Relaxed surfaces of ZrZnCu4 (F-43m)

Miller indices refer to the conventional cell with roughly a = 6.8 Å. A slab's termination, or an adsorbate's site, needn't be the most stable one. Unless it was free, the lattice is the bulk crystal's, which may come from another functional.

A (111) slab (16 Cu, 4 Zn and 4 Zr atoms), relaxed in r2SCAN with the first 8 atoms held:
24
Lattice="4.8636 0 0 -2.4318 4.212 0 0 0 29.3973" pbc="T T F"
Cu 2.432 1.404 11.961
Zr 0 2.808 12.464
Cu 1.211 0.699 13.955
Cu 3.653 0.699 13.955
Cu 2.432 2.814 13.955
Zn 0 2.808 15.442
Cu 0 0 15.932
Zr 2.432 1.404 16.435
Zn 2.432 1.404 7.773
Cu 0 2.808 7.917
Zr 0 0 8.454
Cu -1.208 2.111 9.991
Cu 1.208 2.111 9.991
Cu 0 4.203 9.991
Zn 0 0 11.464
Cu 0 1.411 17.924
Cu -1.21 3.506 17.924
Cu 1.21 3.506 17.924
Zn 2.432 1.404 19.394
Cu 0 2.808 19.898
Zr 0 0 20.379
Cu 2.432 0.017 21.86
Cu 1.23 2.098 21.86
Cu 3.633 2.098 21.86

A (111) slab (32 Cu, 8 Zn and 8 Zr atoms), relaxed in r2SCAN with the first 22 atoms held:
48
Lattice="4.8636 0 0 0 8.424 0 0 0 30.8844" pbc="T T F"
Cu 2.432 1.404 11.961
Cu 0 5.616 11.961
Zr 0 2.808 12.464
Zr 2.432 7.02 12.464
Cu 1.211 0.699 13.955
Cu 3.653 0.699 13.955
Cu 2.432 2.814 13.955
Cu 1.221 4.911 13.955
Cu 3.643 4.911 13.955
Cu 0 7.026 13.955
Zn 0 2.808 15.442
Zn 2.432 7.02 15.442
Cu 0 0 15.932
Cu 2.432 4.212 15.932
Zr 2.432 1.404 16.435
Zr 0 5.616 16.435
Cu 0 1.41 17.926
Cu 1.211 3.507 17.926
Cu 3.653 3.507 17.926
Cu 2.432 5.622 17.926
Cu 1.221 7.719 17.926
Cu 3.643 7.719 17.926
Zn 2.432 1.412 7.706
Cu 0 2.646 7.92
Cu 2.432 7.202 7.966
Zr 0 0.043 8.536
Zr 2.432 4.143 8.558
Cu 0 4.218 9.915
Cu 1.211 6.294 9.923
Cu 3.653 6.294 9.923
Cu 1.213 2.112 10.003
Cu 3.65 2.112 10.003
Cu 2.432 8.408 10.051
Zn 2.432 4.223 11.459
Zn 0 8.41 11.494
Zn 2.432 1.415 19.373
Zn 0 5.605 19.384
Cu 0 2.8 19.908
Cu 2.432 7.028 19.916
Zr 2.432 4.213 20.403
Zr 0 8.419 20.396
Cu 1.231 2.082 21.899
Cu 3.633 2.082 21.899
Cu 0 4.224 21.853
Cu 1.2 6.308 21.903
Cu 3.663 6.308 21.903
Cu 2.432 0 21.997
Zn 0 0.008 23.013

A (110) slab (20 Cu, 5 Zn and 5 Zr atoms), relaxed in r2SCAN:
30
Lattice="4.8636 0 0 0 6.8781 0 0 0 27.1691" pbc="T T F"
Cu 0 2.842 7.652
Cu 1.219 0.852 8.661
Cu 3.645 0.852 8.661
Zr 2.432 3.434 8.835
Zn 0 5.171 8.788
Cu 2.432 5.986 9.791
Cu 0 2.512 9.987
Zr 0 6.823 11.079
Zn 2.432 1.671 11.208
Cu 1.217 4.28 11.165
Cu 3.647 4.28 11.165
Cu 2.432 6.033 12.338
Cu 0 2.567 12.371
Cu 1.216 0.834 13.585
Cu 3.648 0.834 13.585
Zr 2.432 3.44 13.585
Zn 0 5.18 13.585
Cu 0 2.567 14.798
Cu 2.432 6.033 14.831
Zn 2.432 1.671 15.961
Cu 1.217 4.28 16.005
Cu 3.647 4.28 16.005
Zr 0 6.823 16.09
Cu 0 2.512 17.182
Cu 2.432 5.986 17.378
Zr 2.432 3.434 18.334
Zn 0 5.171 18.381
Cu 1.219 0.852 18.508
Cu 3.645 0.852 18.508
Cu 0 2.842 19.517

A (311) slab (20 Cu, 5 Zn and 5 Zr atoms), relaxed in r2SCAN with the first 11 atoms held:
30
Lattice="4.8636 0 0 -2.4318 8.0653 0 0 0 24.5926" pbc="T T F"
Cu 1.221 2.565 10.615
Cu 3.643 2.565 10.615
Cu 0 6.596 10.606
Zn 2.432 5.132 10.871
Cu 2.432 0.739 11.648
Zr 0 4.399 12.426
Cu 2.432 2.93 12.68
Cu -1.221 6.964 12.689
Cu 1.221 6.964 12.689
Zn 0 1.466 12.945
Cu 2.432 5.139 13.722
Cu 0 0.06 7.643
Cu 0 2.231 8.474
Zr 2.432 3.669 8.465
Cu -1.226 6.228 8.506
Cu 1.226 6.228 8.506
Zn 2.432 0.703 8.755
Cu 0 4.416 9.527
Zr 0 0.026 10.241
Zr 2.432 0.722 14.553
Cu 2.432 7.37 14.749
Cu 1.187 3.264 14.762
Cu 3.676 3.264 14.762
Zn 0 5.851 15.025
Cu 0 1.482 16.038
Zr 2.432 5.099 16.419
Cu 0 3.79 16.84
Cu -1.166 7.616 16.794
Cu 1.166 7.616 16.794
Zn 2.432 2.219 16.91

A (100) slab (40 Cu, 10 Zn and 10 Zr atoms), relaxed in r2SCAN:
60
Lattice="6.8781 0 0 0 6.8781 0 0 0 32.1953" pbc="T T F"
Zn 5.159 1.72 7.793
Cu 2.666 0.995 8.307
Cu 0.774 2.444 8.307
Cu 5.884 4.213 8.307
Cu 4.433 6.104 8.307
Zr 3.397 3.481 9.24
Zr 0.042 6.836 9.24
Cu 0.853 4.292 9.967
Cu 2.586 6.025 9.967
Cu 4.27 0.831 10.111
Cu 6.047 2.608 10.111
Zn 1.72 1.72 10.975
Zn 5.159 5.159 10.975
Cu 6.026 0.853 11.794
Cu 4.291 2.586 11.794
Cu 2.574 4.304 11.764
Cu 0.865 6.013 11.764
Zr 0.007 3.447 12.671
Zr 3.432 6.87 12.671
Cu 0.861 0.848 13.511
Cu 2.578 2.591 13.511
Cu 4.287 4.299 13.51
Cu 6.03 6.018 13.51
Zn 5.159 1.72 14.368
Zn 1.72 5.159 14.376
Cu 2.585 0.859 15.242
Cu 0.854 2.58 15.242
Cu 6.018 4.294 15.241
Cu 4.299 6.023 15.241
Zr 6.874 0 16.098
Zr 3.443 3.439 16.098
Cu 4.299 0.855 16.955
Cu 6.018 2.584 16.955
Cu 0.854 4.298 16.953
Cu 2.585 6.019 16.953
Zn 1.72 1.72 17.819
Zn 5.159 5.159 17.827
Cu 6.03 0.86 18.685
Cu 4.287 2.579 18.685
Cu 2.578 4.287 18.684
Cu 0.861 6.03 18.684
Zr 3.432 0.008 19.525
Zr 0.007 3.431 19.525
Cu 0.865 0.865 20.431
Cu 2.574 2.574 20.431
Cu 4.291 4.292 20.401
Cu 6.026 6.025 20.401
Zn 5.159 1.72 21.22
Zn 1.72 5.159 21.22
Cu 6.047 4.27 22.085
Cu 4.27 6.047 22.085
Cu 2.586 0.853 22.228
Cu 0.853 2.586 22.228
Zr 0.042 0.042 22.955
Zr 3.397 3.397 22.955
Cu 4.433 0.774 23.889
Cu 5.884 2.665 23.889
Cu 0.774 4.434 23.889
Cu 2.666 5.883 23.889
Zn 5.159 5.159 24.402

A (211) slab (32 Cu, 8 Zn and 8 Zr atoms), relaxed in r2SCAN with the first 18 atoms held:
48
Lattice="4.8636 0 0 0 11.9133 0 0 0 25.5387" pbc="T T F"
Cu 1.211 10.422 11.019
Cu 3.653 10.422 11.019
Zn 0 0.993 11.718
Cu 2.432 2.48 11.712
Zr 0 3.971 11.718
Cu 0 8.445 11.718
Cu 1.221 6.451 12.423
Cu 3.643 6.451 12.423
Zr 2.432 0 13.122
Cu 2.432 4.474 13.122
Zn 2.432 8.935 13.122
Cu 0 10.422 13.116
Cu 1.211 2.48 13.827
Cu 3.653 2.48 13.827
Cu 0 0.503 14.526
Zn 0 4.964 14.526
Cu 2.432 6.451 14.52
Zr 0 7.942 14.526
Cu 0 2.344 7.521
Zr 2.432 3.945 7.727
Cu 2.432 8.491 7.684
Zn 2.432 1.103 7.76
Cu 1.227 6.458 8.164
Cu 3.637 6.458 8.164
Cu 0 4.484 8.842
Cu 2.432 10.548 8.778
Zr 0 0 8.908
Zn 0 8.92 8.923
Cu 1.203 2.502 9.663
Cu 3.661 2.502 9.663
Zr 2.432 7.995 10.218
Cu 0 6.455 10.282
Cu 2.432 0.496 10.355
Zn 2.432 4.985 10.4
Cu 1.243 10.406 15.217
Cu 3.62 10.406 15.217
Zn 2.432 0.985 15.919
Cu 0 2.494 15.897
Zr 2.432 4.016 15.91
Cu 2.432 8.425 16.064
Cu 1.184 6.438 16.654
Cu 3.68 6.438 16.654
Zn 0 8.966 17.14
Zr 0 11.868 17.174
Cu 0 4.431 17.349
Cu 2.432 10.505 17.357
Cu 1.258 2.374 17.92
Cu 3.605 2.374 17.92

A (331) slab (28 Cu, 7 Zn and 7 Zr atoms), relaxed in r2SCAN with the first 18 atoms held:
42
Lattice="4.8636 0 0 2.4318 10.5999 0 0 0 26.8445" pbc="T T F"
Zn 2.432 2.789 11.253
Cu 2.432 7.257 11.455
Zr 4.864 1.116 11.648
Cu 4.864 3.908 12.234
Cu 3.643 9.202 12.24
Cu 6.085 9.202 12.24
Zn 4.864 6.695 12.831
Cu 2.432 0.563 13.033
Zr 2.432 5.021 13.226
Cu 1.221 2.507 13.818
Cu 3.643 2.507 13.818
Cu 2.432 7.813 13.812
Zn 0 0 14.409
Cu 4.864 4.468 14.611
Zr 4.864 8.926 14.804
Cu 2.432 1.118 15.39
Cu 3.653 6.412 15.396
Cu 6.074 6.412 15.396
Cu 4.864 3.072 7.597
Zn 4.864 5.546 8.318
Zr 2.432 4.001 8.591
Cu 2.432 6.773 9.006
Cu 1.22 1.397 9.064
Cu 3.644 1.397 9.064
Zn 2.432 9.493 9.822
Cu 4.864 3.316 9.937
Zr 4.864 7.819 10.026
Cu 4.864 10.539 10.537
Cu 3.647 5.323 10.683
Cu 6.08 5.323 10.683
Zn 2.432 3.9 15.958
Cu 2.432 8.398 16.274
Zr 4.864 2.206 16.384
Cu 4.864 4.988 16.929
Cu 3.649 10.312 17.015
Cu 6.079 10.312 17.015
Zn 4.864 7.851 17.448
Cu 2.432 1.764 17.736
Zr 2.432 6.195 17.845
Cu 1.235 3.717 18.546
Cu 3.629 3.717 18.546
Cu 4.864 5.853 19.128

A (210) slab (28 Cu, 7 Zn and 7 Zr atoms), relaxed in r2SCAN with the first 15 atoms held:
42
Lattice="6.8781 0 0 -3.4391 7.69 0 0 0 25.3863" pbc="T T F"
Cu 0.856 3.459 10.956
Cu 2.583 7.301 10.962
Zr 0 6.152 11.345
Cu 4.295 1.155 11.734
Cu 2.583 5.003 11.728
Zn -1.72 3.845 12.114
Cu 2.583 2.687 12.5
Cu -2.583 6.535 12.494
Zr 0 1.538 12.883
Cu 2.583 0.389 13.266
Cu 0.856 4.231 13.272
Zn 1.72 6.921 13.652
Cu 4.295 1.921 14.032
Cu -0.856 5.763 14.038
Zr 3.439 4.614 14.421
Zn 5.168 2.379 7.834
Cu 2.69 1.283 7.906
Cu 4.04 4.905 7.974
Zr 0.061 0.014 8.455
Cu 0.866 2.703 8.53
Cu -0.871 6.611 8.636
Zn 1.675 5.392 9.08
Cu 4.367 0.311 9.305
Cu -0.82 4.281 9.315
Zr 3.39 3.093 9.804
Cu -0.822 1.95 10.225
Cu -2.542 5.767 10.211
Zn 1.748 0.772 10.674
Cu -0.855 3.444 14.768
Cu -2.612 7.291 14.844
Zn 1.756 2.28 15.078
Cu 0.892 5 15.532
Cu 5.99 1.117 15.639
Zr -0.013 7.684 15.972
Cu 4.316 2.761 16.414
Cu 2.551 6.535 16.426
Zn -1.788 5.37 16.718
Cu 0.935 0.268 17.173
Cu 2.588 4.247 17.154
Zr 0.045 3.046 17.257
Cu 2.49 1.936 17.745
Cu 0.559 5.665 17.794
